Relaxed point defects in Ta2TiAlFe8 (R3m)

Each is one defect in a periodic cell, named by the atoms that it adds and removes. Nearby atoms may have rearranged, and its site needn't be the most stable one. Unless it was free, the lattice is the bulk crystal's, which may come from another functional.

One Ti vacancy (Al4Fe32Ta8Ti3, net moment 62 μB), relaxed in r2SCAN:
47
Lattice="9.6087 0 0 -4.8044 8.3214 0 4.8044 -2.7738 7.8548" pbc="T T T"
Ta 9.621 0.007 0.048
Ta -2.388 4.169 0.044
Fe 2.408 0.008 1.485
Fe 7.205 0.002 1.492
Fe 1.211 2.081 1.485
Fe 3.601 2.079 1.471
Fe 6.005 2.077 1.481
Fe 8.411 2.076 1.503
Fe 0.003 4.161 1.49
Fe 4.801 4.162 1.481
Fe -1.199 6.244 1.49
Fe 1.201 6.241 1.489
Fe 3.604 6.238 1.492
Fe 6.003 6.246 1.503
Fe 9.61 0.001 2.918
Ti 4.791 -0.011 2.971
Ti 7.173 4.142 2.988
Ti 2.386 4.155 2.971
Fe 2.287 1.32 3.507
Fe 7.2 1.377 3.457
Fe 4.792 5.547 3.457
Fe 0.006 5.551 3.459
Ta 11.973 -1.39 3.949
Ta 9.586 2.742 3.949
Ta 7.291 -1.338 3.964
Ta 4.747 2.741 4.008
Fe 4.804 -1.379 5.422
Fe 9.729 -1.3 5.358
Fe 3.486 0.641 5.446
Fe 5.998 0.691 5.42
Fe 8.543 0.754 5.358
Fe 2.298 2.698 5.446
Fe 7.201 2.77 5.425
Fe 1.208 4.85 5.422
Fe 3.597 4.849 5.42
Fe 5.999 4.851 5.425
Fe 8.404 4.852 5.409
Al 7.223 -1.378 6.88
Al 12.06 -1.423 6.917
Al 4.802 2.773 6.916
Al 9.602 2.834 6.917
Fe 9.726 0.068 7.323
Fe 4.802 -0.001 7.378
Fe 2.401 4.159 7.378
Fe 7.216 4.166 7.382
Ta 9.629 -2.757 7.825
Ta 7.231 1.396 7.825

One Ta vacancy (Al4Fe32Ta7Ti4, net moment 62.5 μB), relaxed in r2SCAN:
47
Lattice="9.6087 0 0 -4.8044 8.3214 0 4.8044 -2.7738 7.8548" pbc="T T T"
Ta 2.402 4.169 0
Ta 4.807 -0.01 0.05
Fe 2.393 -0.007 1.492
Fe 7.205 -0.006 1.49
Fe 1.198 2.074 1.496
Fe 3.602 2.076 1.5
Fe 6.006 2.074 1.485
Fe 8.407 2.077 1.492
Fe -0.004 4.158 1.509
Fe 4.813 4.157 1.485
Fe -1.208 6.229 1.507
Fe 1.194 6.235 1.512
Fe 3.607 6.239 1.489
Fe 6.002 6.236 1.48
Ti 9.595 -0.012 2.971
Ti 4.763 0.058 3.008
Ti 2.475 4.114 2.952
Ti 7.11 4.097 3.004
Fe 2.396 1.381 3.466
Fe 7.205 1.386 3.457
Fe -0.011 5.531 3.471
Fe 4.705 5.48 3.509
Fe 4.82 2.705 3.935
Ta 7.163 -1.362 3.971
Ta 0.024 2.792 3.993
Ta 7.154 6.892 4.004
Fe 9.501 -1.465 5.449
Fe 4.792 -1.395 5.438
Fe 3.598 0.683 5.43
Fe 5.991 0.692 5.412
Fe 8.412 0.682 5.429
Fe 10.802 0.694 5.434
Fe 7.197 2.775 5.422
Fe 2.541 2.859 5.363
Fe 5.87 4.783 5.444
Fe 8.385 4.849 5.432
Fe 1.322 4.91 5.383
Al 12.003 -1.396 6.921
Al 7.191 -1.344 6.933
Al 4.835 2.73 6.861
Al 9.632 2.789 6.904
Fe 2.519 4.215 7.341
Fe 4.811 0.009 7.39
Fe 9.603 -0.012 7.374
Fe 7.186 4.151 7.384
Ta 4.818 -2.767 7.837
Ta 2.43 1.399 7.845

One Fe vacancy (Al4Fe31Ta8Ti4, net moment 57.2 μB), relaxed in r2SCAN:
47
Lattice="9.6087 0 0 -4.8044 8.3214 0 4.8044 -2.7738 7.8548" pbc="T T T"
Ta 9.609 0 0.017
Fe 3.625 2.093 1.358
Fe 5.984 2.093 1.358
Fe 4.804 4.136 1.358
Fe 2.403 0.007 1.494
Fe 7.206 0.007 1.494
Fe 1.207 2.077 1.494
Fe 8.402 2.077 1.494
Fe 0 4.16 1.498
Fe -1.202 6.241 1.498
Fe 1.202 6.241 1.498
Fe 3.609 6.237 1.494
Fe 6 6.237 1.494
Ti 4.804 -0.001 2.952
Ti 9.609 0 3.029
Ti 2.401 4.161 2.952
Ti 7.207 4.161 2.952
Fe 2.401 1.386 3.456
Fe 7.208 1.386 3.456
Fe 0 5.548 3.462
Fe 4.804 5.549 3.456
Ta 4.804 2.774 3.923
Ta 7.213 -1.383 4.019
Ta 12.004 -1.383 4.019
Ta 9.609 2.766 4.019
Fe 4.804 -1.381 5.429
Fe 3.603 0.689 5.418
Fe 6.006 0.689 5.418
Fe 2.398 2.775 5.418
Fe 7.21 2.775 5.418
Fe 1.206 4.851 5.429
Fe 3.6 4.857 5.418
Fe 6.009 4.857 5.418
Fe 8.403 4.851 5.429
Fe 9.609 -1.37 5.572
Fe 8.422 0.685 5.572
Fe 10.796 0.685 5.572
Al 7.163 -1.412 6.921
Al 12.055 -1.412 6.921
Al 4.804 2.774 6.855
Al 9.609 2.825 6.921
Fe 4.804 0.011 7.388
Fe 2.411 4.155 7.388
Fe 7.197 4.155 7.388
Ta 2.456 1.418 7.846
Ta 7.153 1.418 7.846
Ta 4.804 5.486 7.846

One Al vacancy (Al3Fe32Ta8Ti4, net moment 61.2 μB), relaxed in r2SCAN:
47
Lattice="9.6087 0 0 -4.8044 8.3214 0 4.8044 -2.7738 7.8548" pbc="T T T"
Ta -2.381 4.173 0.005
Fe 1.213 6.248 1.343
Fe 7.202 -0.024 1.361
Fe 3.58 6.25 1.361
Fe 2.402 -0.004 1.496
Fe 1.198 2.083 1.496
Fe 3.603 2.081 1.496
Fe 6.007 2.077 1.49
Fe 8.398 2.083 1.494
Fe 0.001 4.166 1.497
Fe 4.802 4.164 1.49
Fe -1.196 6.239 1.497
Fe 6.003 6.232 1.494
Ti 4.8 0.005 2.944
Ti 2.404 4.154 2.944
Ti 9.602 -0.004 2.953
Ti 7.199 4.157 3.024
Fe 2.399 1.385 3.46
Fe 7.196 1.389 3.455
Fe -0.007 5.544 3.461
Fe 4.801 5.538 3.455
Ta 2.392 6.929 3.921
Ta 12.006 -1.396 4.023
Ta 4.806 2.775 4.043
Ta 9.599 2.774 4.023
Fe 4.793 -1.391 5.421
Fe 9.607 -1.389 5.419
Fe 3.602 0.684 5.426
Fe 5.999 0.685 5.414
Fe 8.405 0.693 5.419
Fe 10.802 0.689 5.432
Fe 2.393 2.778 5.426
Fe 1.191 4.847 5.421
Fe 3.593 4.853 5.414
Fe 7.195 2.788 5.577
Fe 6.012 4.837 5.577
Fe 8.387 4.842 5.577
Al 7.211 -1.384 6.862
Al 12.002 -1.337 6.927
Fe 4.756 2.746 6.895
Al 9.648 2.742 6.927
Fe 4.811 0.007 7.382
Fe 9.595 -0.008 7.392
Fe 2.411 4.163 7.382
Ta 9.558 -2.766 7.837
Ta 4.86 -2.741 7.848
Ta 7.188 1.339 7.837
